Relaxed structures from a DFT study of one Mo atom on free-standing pristine monolayer 1H-WSe2

They can include metastable forms and reference structures, such as a clean host or a free molecule. Learned potentials proposed many of the starting structures, and made any amorphous part.

A slab (1 Mo, 54 Se and 27 W atoms, net moment 2 μB), relaxed in r2SCAN+rVV10:
82
Lattice="14.8463 8.5715 0 -14.8463 8.5715 0 0 0 17" pbc="T T F"
Se -1.645 0.956 5.782
Se 1.643 0.956 5.782
Se -6.601 3.812 5.764
Se -3.302 3.811 5.769
Se -0.001 3.802 5.782
Se 3.299 3.811 5.769
Se 6.599 3.812 5.763
Se -8.254 6.67 5.765
Se -4.952 6.668 5.764
Se -1.653 6.661 5.768
Se 1.65 6.661 5.768
Se 4.95 6.668 5.764
Se 8.252 6.67 5.765
Se 11.552 6.668 5.768
Se -9.901 9.528 5.767
Se -6.6 9.525 5.763
Se -3.3 9.522 5.763
Se -0.001 9.518 5.765
Se 3.298 9.522 5.763
Se 6.598 9.525 5.763
Se 9.899 9.529 5.768
Se -4.948 12.382 5.763
Se -1.65 12.379 5.764
Se 1.648 12.379 5.764
Se 4.946 12.382 5.763
Se -0.001 15.238 5.77
Se 3.293 15.239 5.767
W -3.304 1.91 7.437
W 3.302 1.91 7.437
W -8.252 4.763 7.429
W -4.955 4.765 7.431
W -1.657 4.762 7.438
W 1.654 4.762 7.437
W 4.953 4.765 7.43
W 8.25 4.763 7.429
W -9.902 7.621 7.432
W -6.601 7.621 7.429
W -3.303 7.62 7.431
W -0.001 7.614 7.433
W 3.301 7.62 7.431
W 6.599 7.621 7.429
W 9.9 7.622 7.433
W -8.247 10.479 7.43
W -4.949 10.476 7.428
W -1.651 10.474 7.429
W 1.649 10.474 7.429
W 4.948 10.476 7.428
W 8.245 10.479 7.431
W -3.299 13.331 7.431
W -0.001 13.328 7.431
W 3.297 13.331 7.43
W -1.649 16.186 7.438
W 1.647 16.186 7.438
W 0 1.904 7.456
Se -6.604 3.812 9.097
Se -3.31 3.815 9.106
Se -0.001 3.828 9.126
Se 3.308 3.815 9.105
Se 6.602 3.812 9.096
Se -8.25 6.668 9.096
Se -4.954 6.67 9.097
Se -1.654 6.671 9.101
Se 1.653 6.671 9.101
Se 4.952 6.669 9.096
Se 8.248 6.668 9.096
Se -13.18 9.514 9.124
Se -9.892 9.525 9.1
Se -6.598 9.525 9.096
Se -3.301 9.525 9.096
Se -0.001 9.522 9.095
Se 3.299 9.524 9.095
Se 6.596 9.525 9.096
Se 9.89 9.525 9.101
Se 13.178 9.515 9.125
Se -4.95 12.38 9.096
Se -1.65 12.377 9.097
Se 1.649 12.377 9.096
Se 4.947 12.38 9.095
Se -3.303 15.232 9.101
Se -0.001 15.228 9.105
Se 3.301 15.232 9.101
Mo -0.012 1.895 11.237

A slab (1 Mo, 54 Se and 27 W atoms, net moment 4 μB), relaxed in r2SCAN+rVV10:
82
Lattice="14.8463 8.5715 0 -14.8463 8.5715 0 0 0 17" pbc="T T F"
Se -1.648 0.951 5.713
Se 1.646 0.951 5.713
Se -6.603 3.811 5.702
Se -3.302 3.811 5.701
Se -0.001 3.803 5.71
Se 3.3 3.811 5.701
Se 6.6 3.811 5.702
Se -11.554 6.67 5.71
Se -8.253 6.669 5.704
Se -4.952 6.668 5.701
Se -1.651 6.662 5.704
Se 1.649 6.662 5.704
Se 4.949 6.668 5.701
Se 8.251 6.669 5.704
Se 11.552 6.67 5.71
Se -9.896 9.525 5.701
Se -6.598 9.525 5.701
Se -3.3 9.522 5.701
Se -0.001 9.52 5.702
Se 3.298 9.522 5.701
Se 6.596 9.525 5.701
Se 9.894 9.525 5.701
Se -4.946 12.383 5.704
Se -1.651 12.379 5.701
Se 1.649 12.378 5.701
Se 4.944 12.383 5.704
Se -0.001 15.241 5.713
W -3.308 1.909 7.363
W -0.001 1.904 7.383
W 3.306 1.909 7.363
W -8.252 4.763 7.369
W -4.953 4.764 7.367
W -1.653 4.758 7.372
W 1.651 4.759 7.372
W 4.951 4.764 7.367
W 8.249 4.763 7.369
W -13.199 7.62 7.383
W -9.9 7.623 7.372
W -6.6 7.62 7.368
W -3.301 7.618 7.368
W -0.001 7.616 7.369
W 3.299 7.618 7.368
W 6.598 7.621 7.368
W 9.898 7.623 7.372
W 13.197 7.62 7.383
W -8.246 10.478 7.367
W -4.948 10.476 7.368
W -1.652 10.473 7.367
W 1.649 10.473 7.367
W 4.946 10.476 7.368
W 8.243 10.477 7.367
W -3.296 13.334 7.372
W -0.001 13.324 7.363
W 3.294 13.333 7.372
Se -6.602 3.811 9.033
Se -3.306 3.811 9.036
Se -0.001 3.814 9.045
Se 3.304 3.811 9.036
Se 6.6 3.811 9.033
Se -11.545 6.665 9.045
Se -8.249 6.668 9.035
Se -4.951 6.668 9.034
Se -1.652 6.666 9.034
Se 1.65 6.666 9.035
Se 4.949 6.668 9.034
Se 8.247 6.668 9.035
Se 11.543 6.665 9.045
Se -9.894 9.528 9.036
Se -6.598 9.525 9.034
Se -3.3 9.522 9.034
Se -0.001 9.521 9.033
Se 3.298 9.522 9.034
Se 6.596 9.525 9.034
Se 9.892 9.528 9.036
Se -4.949 12.38 9.035
Se -1.649 12.375 9.036
Se 1.647 12.375 9.036
Se 4.946 12.38 9.035
Se -1.652 0.953 9.055
Se 1.65 0.953 9.056
Se -0.001 15.237 9.056
Mo -0.001 -0.001 11.299

A slab (1 Mo, 54 Se and 27 W atoms, net moment 4 μB), relaxed in r2SCAN+rVV10:
82
Lattice="14.8463 8.5715 0 -14.8463 8.5715 0 0 0 17" pbc="T T F"
Se -3.303 3.787 5.703
Se 0.002 3.785 5.714
Se 3.296 3.785 5.714
Se -8.253 6.646 5.706
Se -4.953 6.645 5.703
Se -1.653 6.645 5.702
Se 1.649 6.637 5.711
Se 4.95 6.645 5.702
Se 8.251 6.645 5.703
Se -13.198 9.504 5.715
Se -9.904 9.504 5.711
Se -6.603 9.503 5.705
Se -3.302 9.501 5.702
Se -0.001 9.496 5.706
Se 3.298 9.496 5.705
Se 6.599 9.501 5.703
Se 9.9 9.503 5.706
Se 13.201 9.504 5.712
Se -8.246 12.359 5.702
Se -4.948 12.359 5.703
Se -1.651 12.356 5.702
Se 1.648 12.354 5.704
Se 4.948 12.356 5.702
Se 8.245 12.359 5.702
Se -3.296 15.217 5.706
Se -0.001 15.213 5.703
Se 3.298 15.213 5.703
W 0 1.883 7.384
W -4.954 4.74 7.369
W -1.658 4.743 7.364
W 1.649 4.737 7.384
W 4.956 4.743 7.363
W -9.903 7.596 7.374
W -6.602 7.597 7.37
W -3.303 7.598 7.369
W -0.004 7.592 7.373
W 3.301 7.593 7.373
W 6.6 7.597 7.369
W 9.899 7.597 7.37
W -11.549 10.455 7.384
W -8.251 10.457 7.374
W -4.95 10.454 7.369
W -1.652 10.452 7.369
W 1.649 10.45 7.37
W 4.949 10.452 7.369
W 8.247 10.454 7.369
W 11.548 10.457 7.374
W -6.596 13.312 7.368
W -3.299 13.31 7.369
W -0.002 13.306 7.369
W 3.299 13.307 7.369
W 6.596 13.31 7.369
W -1.646 16.167 7.374
W 1.648 16.159 7.365
Se -3.305 3.791 9.037
Se -8.251 6.643 9.036
Se -4.953 6.645 9.035
Se -1.657 6.645 9.037
Se 1.649 6.647 9.046
Se 4.954 6.645 9.037
Se 8.25 6.645 9.035
Se -9.895 9.499 9.046
Se -6.6 9.502 9.036
Se -3.302 9.501 9.035
Se -0.003 9.499 9.036
Se 3.299 9.5 9.036
Se 6.599 9.501 9.035
Se 9.897 9.502 9.036
Se 13.193 9.499 9.047
Se -8.245 12.363 9.037
Se -4.948 12.358 9.035
Se -1.651 12.356 9.036
Se 1.648 12.355 9.035
Se 4.948 12.356 9.036
Se 8.245 12.358 9.036
Se -3.299 15.214 9.036
Se 0 15.209 9.038
Se 3.296 15.209 9.038
Se -0.002 3.787 9.057
Se 3.301 3.788 9.057
Se -13.197 9.5 9.057
Mo 1.645 2.836 11.298

A slab (1 Mo, 54 Se and 27 W atoms, net moment 2 μB), relaxed in r2SCAN+rVV10:
82
Lattice="14.8463 8.5715 0 -14.8463 8.5715 0 0 0 17" pbc="T T F"
Se 11.372 6.566 6.469
Se -1.672 1.115 6.741
Se 6.565 3.791 6.74
Se -3.316 3.869 6.722
Se 1.653 6.628 6.715
Se 4.95 6.602 6.71
Se -8.281 6.69 6.715
Se -4.979 6.724 6.659
Se -1.66 6.682 6.684
Se 8.239 6.665 6.7
Se -0.005 9.503 6.664
Se 3.333 9.47 6.659
Se 6.61 9.491 6.674
Se -6.654 9.558 6.71
Se -3.323 9.551 6.674
Se 9.919 9.57 6.697
Se 1.692 12.338 6.721
Se -4.956 12.375 6.7
Se -1.6 12.377 6.696
Se 4.957 12.365 6.684
Se 8.227 12.388 6.664
Se 0.128 15.139 6.741
Se 3.252 3.718 6.805
Se -0.008 3.803 6.789
Se -10.001 9.53 6.805
Se 3.289 15.236 6.788
Se 1.479 0.855 7.032
W 13.101 7.565 7.986
W -5.003 4.834 8.326
W 9.941 7.647 8.316
W -3.317 7.654 8.337
W 1.684 10.395 8.325
W 4.969 10.445 8.336
W -1.653 10.466 8.341
W 8.237 10.48 8.341
W -3.254 13.358 8.316
W -3.346 2.003 8.435
W 4.929 4.733 8.419
W -1.662 4.835 8.402
W 1.641 4.773 8.435
W 8.249 4.763 8.369
W -9.893 7.607 8.434
W -6.612 7.65 8.357
W -0.009 7.625 8.351
W 3.318 7.593 8.357
W 6.595 7.603 8.362
W -8.283 10.474 8.419
W -4.965 10.482 8.362
W 0.061 13.245 8.434
W 3.356 13.288 8.401
W 6.599 13.324 8.351
W 3.225 1.863 8.52
W -0.177 2.071 8.636
W 1.704 15.955 8.636
Se 11.727 6.771 9.944
Se -6.604 3.815 10.006
Se -3.407 3.983 10.025
Se -8.203 6.647 10.042
Se -4.967 6.719 10.01
Se -1.678 6.748 10.034
Se 1.654 6.717 10.042
Se 4.958 6.66 10.047
Se 8.295 6.686 10.004
Mo 14.08 8.13 10.004
Se -6.6 9.536 10.047
Se -3.308 9.54 10.015
Se 0.001 9.518 10.006
Se 3.335 9.484 10.01
Se 6.607 9.509 10.015
Se 9.862 9.531 10.023
Se 1.745 12.202 10.024
Se -1.661 12.348 10.023
Se 5.004 12.317 10.033
Se -4.909 12.413 10.003
Se 3.278 3.812 10.124
Se 6.613 3.819 10.069
Se -9.906 9.505 10.124
Se -0.015 4.021 10.166
Se 3.475 15.121 10.165
Se 1.511 0.873 10.257
Se -1.866 1.622 10.531
Se 0.47 14.717 10.53

A slab (1 Mo, 54 Se and 27 W atoms, net moment 2 μB), relaxed in r2SCAN+rVV10:
82
Lattice="14.8463 8.5715 0 -14.8463 8.5715 0 0 0 17" pbc="T T F"
Se 11.564 6.677 5.808
Se -1.607 0.988 7.782
Se 1.673 0.966 7.824
Se -6.582 3.83 7.789
Se -3.277 3.819 7.811
Se 0.029 3.835 7.789
Se 3.321 3.82 7.789
Se 6.621 3.823 7.809
Se -11.511 6.68 7.789
Se -8.225 6.678 7.794
Se -4.924 6.68 7.789
Se -1.631 6.682 7.789
Se 1.67 6.682 7.794
Se 4.957 6.681 7.788
Se 8.241 6.686 7.78
Se -9.878 9.538 7.789
Se -6.582 9.525 7.788
Se -3.278 9.533 7.819
Se 0.025 9.529 7.789
Se 3.322 9.54 7.789
Se 6.616 9.539 7.819
Se 9.9 9.554 7.78
Se -4.936 12.367 7.78
Se -1.623 12.37 7.781
Se 1.669 12.397 7.811
Se 4.971 12.391 7.789
Se 0.053 15.258 7.782
W 11.605 6.702 8.101
W -3.273 1.892 9.462
W 3.333 1.925 9.466
W 0.012 1.958 9.478
W -8.23 4.773 9.46
W -4.942 4.785 9.46
W -1.611 4.788 9.46
W 1.677 4.778 9.46
W 4.952 4.783 9.459
W 8.287 4.786 9.462
W -13.145 7.604 9.478
W -9.871 7.636 9.46
W -6.573 7.627 9.46
W -3.277 7.62 9.465
W 0.018 7.63 9.46
W 3.317 7.638 9.46
W 6.591 7.61 9.475
W 9.726 7.739 9.498
Mo 13.426 7.751 9.511
W -8.228 10.47 9.459
W -4.96 10.476 9.475
W -1.597 10.48 9.476
W 1.672 10.471 9.46
W 4.959 10.496 9.466
W 8.276 10.522 9.476
W -3.282 13.127 9.498
W 0.002 13.364 9.462
W 3.341 13.355 9.46
Se 11.568 6.68 10.932
Se 1.679 0.97 11.121
Se -6.584 3.846 11.139
Se -3.277 3.828 11.102
Se 3.321 3.825 11.133
Se 6.613 3.819 11.103
Se 0.032 3.854 11.14
Se -11.493 6.673 11.14
Se -8.224 6.678 11.123
Se -4.928 6.678 11.133
Se -1.627 6.68 11.133
Se 1.671 6.682 11.123
Se 4.942 6.675 11.138
Se -9.874 9.536 11.133
Se -6.595 9.516 11.138
Se -3.278 9.528 11.123
Se 0.038 9.519 11.139
Se 3.319 9.537 11.133
Se 6.612 9.541 11.123
Se 1.676 12.392 11.103
Se 4.971 12.395 11.133
Se -1.621 1.036 11.192
Se 8.21 6.65 11.186
Se 9.916 9.594 11.185
Se -4.983 12.358 11.186
Se -1.58 12.364 11.185
Se 0.087 15.222 11.192

A slab (1 Mo, 54 Se and 27 W atoms, net moment 2 μB), relaxed in r2SCAN+rVV10:
82
Lattice="14.8463 8.5715 0 -14.8463 8.5715 0 0 0 17" pbc="T T F"
Se -3.285 4.037 6.739
Se 0.013 4.043 6.738
Se 8.081 6.522 6.727
Se 3.493 15.094 6.729
Se -1.632 1.222 6.793
Se 3.266 3.77 6.834
Se -8.186 6.621 6.833
Se 4.915 6.623 6.832
Se -4.949 6.722 6.828
Se 1.678 6.725 6.828
Se -1.637 6.794 6.824
Se -9.934 9.463 6.833
Se -6.626 9.51 6.82
Se 3.356 9.511 6.82
Se 6.666 9.463 6.834
Se -3.312 9.556 6.834
Se 0.039 9.558 6.835
Se -8.317 12.298 6.829
Se -5.001 12.339 6.833
Se -1.635 12.345 6.822
Se 1.73 12.339 6.832
Se 5.046 12.297 6.829
Se 8.311 12.338 6.835
Se -3.377 15.131 6.835
Se 0.108 15.13 6.849
Se -13.281 9.435 6.912
Se 10.014 9.428 6.913
W -3.256 2.324 8.499
W -0.014 2.334 8.5
W 4.906 4.712 8.5
W -4.926 4.824 8.5
W 1.655 4.826 8.5
W -1.636 4.913 8.5
W 9.596 7.292 8.5
W -9.85 7.543 8.5
W 6.578 7.542 8.5
W -6.589 7.629 8.5
W 3.32 7.631 8.5
W -3.302 7.674 8.5
W 0.029 7.675 8.5
W 11.908 8.36 8.499
W -11.565 10.434 8.5
W -8.289 10.409 8.5
W 5.019 10.408 8.5
W 8.302 10.431 8.5
W -4.996 10.459 8.5
W -1.638 10.479 8.5
W 1.725 10.46 8.5
W -3.304 13.214 8.5
W 0.03 13.207 8.5
W -6.697 13.27 8.5
W 3.426 13.269 8.5
W 6.67 13.282 8.5
W 1.977 15.866 8.5
Mo -0.306 16.958 8.5
Se -13.281 9.435 10.087
Se 10.014 9.428 10.086
Se -1.632 1.222 10.206
Se 3.266 3.769 10.165
Se -8.187 6.622 10.167
Se 4.915 6.623 10.168
Se -4.949 6.722 10.172
Se 1.678 6.724 10.172
Se -1.637 6.793 10.177
Se -9.935 9.463 10.166
Se -6.627 9.51 10.18
Se 3.356 9.511 10.18
Se 6.667 9.463 10.166
Se -3.312 9.556 10.167
Se 0.039 9.557 10.166
Se -8.317 12.298 10.171
Se -5.001 12.339 10.168
Se -1.635 12.345 10.179
Se 1.73 12.34 10.169
Se 5.046 12.297 10.171
Se 8.311 12.338 10.165
Se -3.377 15.131 10.164
Se 0.108 15.13 10.151
Se -3.285 4.036 10.26
Se 0.013 4.043 10.261
Se 8.081 6.522 10.273
Se 3.493 15.094 10.271

A slab (1 Mo, 54 Se and 27 W atoms, net moment 4 μB), relaxed in r2SCAN+rVV10:
82
Lattice="14.8463 8.5715 0 -14.8463 8.5715 0 0 0 17" pbc="T T F"
Se -3.287 4.035 6.74
Se 0.01 4.041 6.739
Se 8.077 6.521 6.727
Se 3.49 15.093 6.729
Se -1.634 1.22 6.795
Se 3.263 3.768 6.836
Se -8.189 6.621 6.833
Se 4.912 6.621 6.832
Se -4.952 6.721 6.828
Se 1.675 6.723 6.829
Se -1.639 6.792 6.824
Se -9.938 9.462 6.834
Se -6.63 9.509 6.82
Se 3.353 9.51 6.82
Se 6.664 9.462 6.835
Se -3.315 9.555 6.833
Se 0.037 9.556 6.834
Se -8.32 12.297 6.829
Se -5.003 12.338 6.832
Se -1.637 12.344 6.822
Se 1.728 12.338 6.832
Se 5.044 12.297 6.829
Se 8.309 12.338 6.835
Se -3.381 15.129 6.836
Se -13.285 9.434 6.913
Se 10.012 9.427 6.913
Se 0.106 15.129 6.85
W -3.259 2.323 8.5
W -0.017 2.333 8.501
W 4.903 4.711 8.501
W -4.928 4.824 8.5
W 1.652 4.824 8.501
W -1.639 4.911 8.5
W 9.592 7.291 8.5
W -9.853 7.542 8.501
W 6.575 7.54 8.5
W -6.592 7.628 8.5
W 3.316 7.629 8.5
W -3.305 7.673 8.5
W 0.026 7.673 8.5
W 11.905 8.359 8.5
W -11.569 10.433 8.501
W -8.292 10.408 8.5
W 5.017 10.408 8.5
W 8.299 10.43 8.5
W -4.999 10.458 8.5
W -1.64 10.478 8.5
W 1.722 10.458 8.5
W -3.306 13.212 8.5
W 0.029 13.204 8.501
W -6.699 13.269 8.5
W 3.423 13.268 8.501
W 6.668 13.281 8.5
W 1.974 15.865 8.501
Mo -0.309 16.956 8.502
Se -13.285 9.433 10.089
Se 10.011 9.427 10.087
Se -1.636 1.22 10.207
Se 3.263 3.768 10.166
Se -8.189 6.621 10.168
Se 4.912 6.621 10.169
Se -4.952 6.721 10.172
Se 1.675 6.723 10.172
Se -1.64 6.793 10.177
Se -9.938 9.462 10.167
Se -6.629 9.509 10.18
Se 3.353 9.51 10.18
Se 6.664 9.462 10.166
Se -3.315 9.555 10.167
Se 0.037 9.556 10.166
Se -8.319 12.297 10.171
Se -5.003 12.338 10.167
Se -1.638 12.344 10.179
Se 1.728 12.338 10.169
Se 5.044 12.296 10.171
Se 8.309 12.338 10.165
Se -3.381 15.129 10.164
Se 0.106 15.127 10.153
Se -3.288 4.036 10.261
Se 0.01 4.041 10.262
Se 8.077 6.521 10.273
Se 3.491 15.093 10.272

A slab (1 Mo, 54 Se and 27 W atoms, net moment 2 μB), relaxed in r2SCAN+rVV10:
82
Lattice="14.8463 8.5715 0 -14.8463 8.5715 0 0 0 17" pbc="T T F"
Se -3.315 14.892 5.728
W 11.587 7.391 7.741
Se -3.274 3.801 7.815
Se 0.026 3.786 7.825
Se 3.324 3.807 7.831
Se 6.622 3.823 7.842
Se -11.528 6.669 7.848
Se -8.221 6.674 7.816
Se -4.924 6.676 7.801
Se -1.624 6.677 7.802
Se 1.672 6.676 7.818
Se 4.978 6.668 7.85
Se -9.877 9.528 7.831
Se 3.327 9.528 7.83
Se 9.971 9.464 7.781
Se 13.181 9.473 7.785
Se -6.568 9.56 7.812
Se -3.275 9.567 7.8
Se 0.016 9.562 7.812
Se 1.676 12.394 7.84
Se 4.972 12.379 7.828
Se 8.274 12.352 7.822
Se -4.902 12.483 7.832
Se -1.653 12.488 7.834
Se 8.261 6.668 7.888
Se -13.172 9.502 7.855
Se 6.62 9.501 7.85
Se 0.03 15.239 7.89
W -3.272 1.892 9.496
W 0.012 1.879 9.509
W -8.217 4.763 9.481
W -4.923 4.763 9.468
W -1.626 4.764 9.47
W 1.669 4.767 9.484
W 4.962 4.76 9.509
W 8.261 4.772 9.524
W -13.16 7.612 9.544
W -9.862 7.622 9.495
W -6.565 7.638 9.47
W -3.275 7.642 9.461
W 0.015 7.64 9.471
W 3.313 7.623 9.496
W 6.608 7.616 9.544
W 8.285 10.443 9.505
W -11.526 10.478 9.504
W -8.224 10.483 9.491
W -4.912 10.519 9.473
W -1.639 10.522 9.473
W 1.674 10.483 9.49
W 4.976 10.479 9.502
W 0.037 13.344 9.522
W 3.335 13.332 9.507
W -3.281 13.528 9.465
W 9.837 7.622 9.637
Mo -1.537 16.21 9.641
Se -6.568 3.807 11.14
Se -3.275 3.824 11.136
Se 0.02 3.814 11.144
Se -8.198 6.674 11.145
Se -4.916 6.68 11.128
Se -1.634 6.682 11.128
Se 1.649 6.678 11.147
Se -6.554 9.546 11.14
Se 0.003 9.549 11.139
Se -3.275 9.55 11.13
Se -4.879 12.433 11.135
Se -1.673 12.439 11.131
Se -1.624 1.008 11.22
Se 1.672 0.966 11.182
Se 3.306 3.815 11.166
Se -11.486 6.661 11.18
Se 4.937 6.662 11.181
Se -9.866 9.525 11.162
Se 3.317 9.527 11.162
Se 6.624 9.539 11.181
Se 9.924 9.569 11.215
Se -8.235 12.367 11.173
Se 1.687 12.367 11.172
Se 4.991 12.386 11.164
Se 8.19 6.611 11.272
Se 11.569 6.723 11.254
Se 0.105 15.182 11.268

A slab (54 Se and 27 W atoms), relaxed in r2SCAN+rVV10:
81
Lattice="14.8463 8.5715 0 -14.8463 8.5715 0 0 0 17" pbc="T T F"
Se -1.581 1.111 6.806
Se 3.288 3.788 6.833
Se 0.022 3.896 6.817
Se -3.274 3.973 6.75
Se 8.111 6.549 6.75
Se -8.234 6.619 6.831
Se 4.922 6.64 6.834
Se -4.949 6.689 6.834
Se -1.624 6.733 6.83
Se 1.664 6.691 6.828
Se -13.199 9.495 6.846
Se -9.912 9.473 6.829
Se -6.621 9.484 6.828
Se -3.295 9.53 6.833
Se 0.028 9.547 6.829
Se 3.339 9.52 6.83
Se 6.668 9.487 6.842
Se -8.301 12.31 6.83
Se -5.02 12.304 6.816
Se 4.99 12.347 6.84
Se 8.306 12.324 6.842
Se -1.634 12.381 6.845
Se 1.687 12.363 6.826
Se -3.409 15.085 6.807
Se 3.324 15.2 6.826
Se 10.088 9.404 6.923
Se -0.011 15.233 6.878
W 0.076 2.027 8.5
W -3.173 2.233 8.5
W 4.925 4.729 8.5
W -4.918 4.786 8.5
W -1.638 4.841 8.5
W 1.662 4.793 8.5
W 9.668 7.331 8.5
W -9.881 7.572 8.5
W -6.607 7.598 8.5
W -3.292 7.641 8.5
W 3.305 7.622 8.5
W 6.584 7.565 8.5
W 0.028 7.656 8.5
W 12.074 8.258 8.5
W -11.546 10.448 8.5
W -8.274 10.418 8.5
W -4.978 10.436 8.5
W 5.001 10.441 8.5
W 8.343 10.412 8.5
W -1.633 10.474 8.5
W 1.69 10.47 8.5
W -3.374 13.192 8.5
W -6.669 13.27 8.5
W 0.048 13.31 8.5
W 3.328 13.306 8.5
W 6.647 13.29 8.5
W 1.683 16.145 8.5
Se 10.088 9.404 10.077
Se -0.011 15.233 10.122
Se -1.581 1.111 10.193
Se 3.288 3.788 10.168
Se 0.022 3.896 10.184
Se -3.274 3.973 10.25
Se 8.111 6.549 10.25
Se -8.234 6.619 10.17
Se 4.922 6.641 10.166
Se -4.949 6.688 10.166
Se -1.624 6.733 10.171
Se 1.664 6.691 10.172
Se -13.199 9.495 10.155
Se -9.912 9.473 10.171
Se -6.62 9.484 10.172
Se -3.295 9.53 10.168
Se 0.028 9.547 10.171
Se 3.339 9.52 10.17
Se 6.669 9.487 10.158
Se -8.3 12.31 10.17
Se -5.02 12.305 10.184
Se 4.99 12.347 10.161
Se 8.306 12.324 10.158
Se -1.634 12.381 10.155
Se 1.687 12.363 10.175
Se -3.408 15.085 10.193
Se 3.323 15.2 10.175
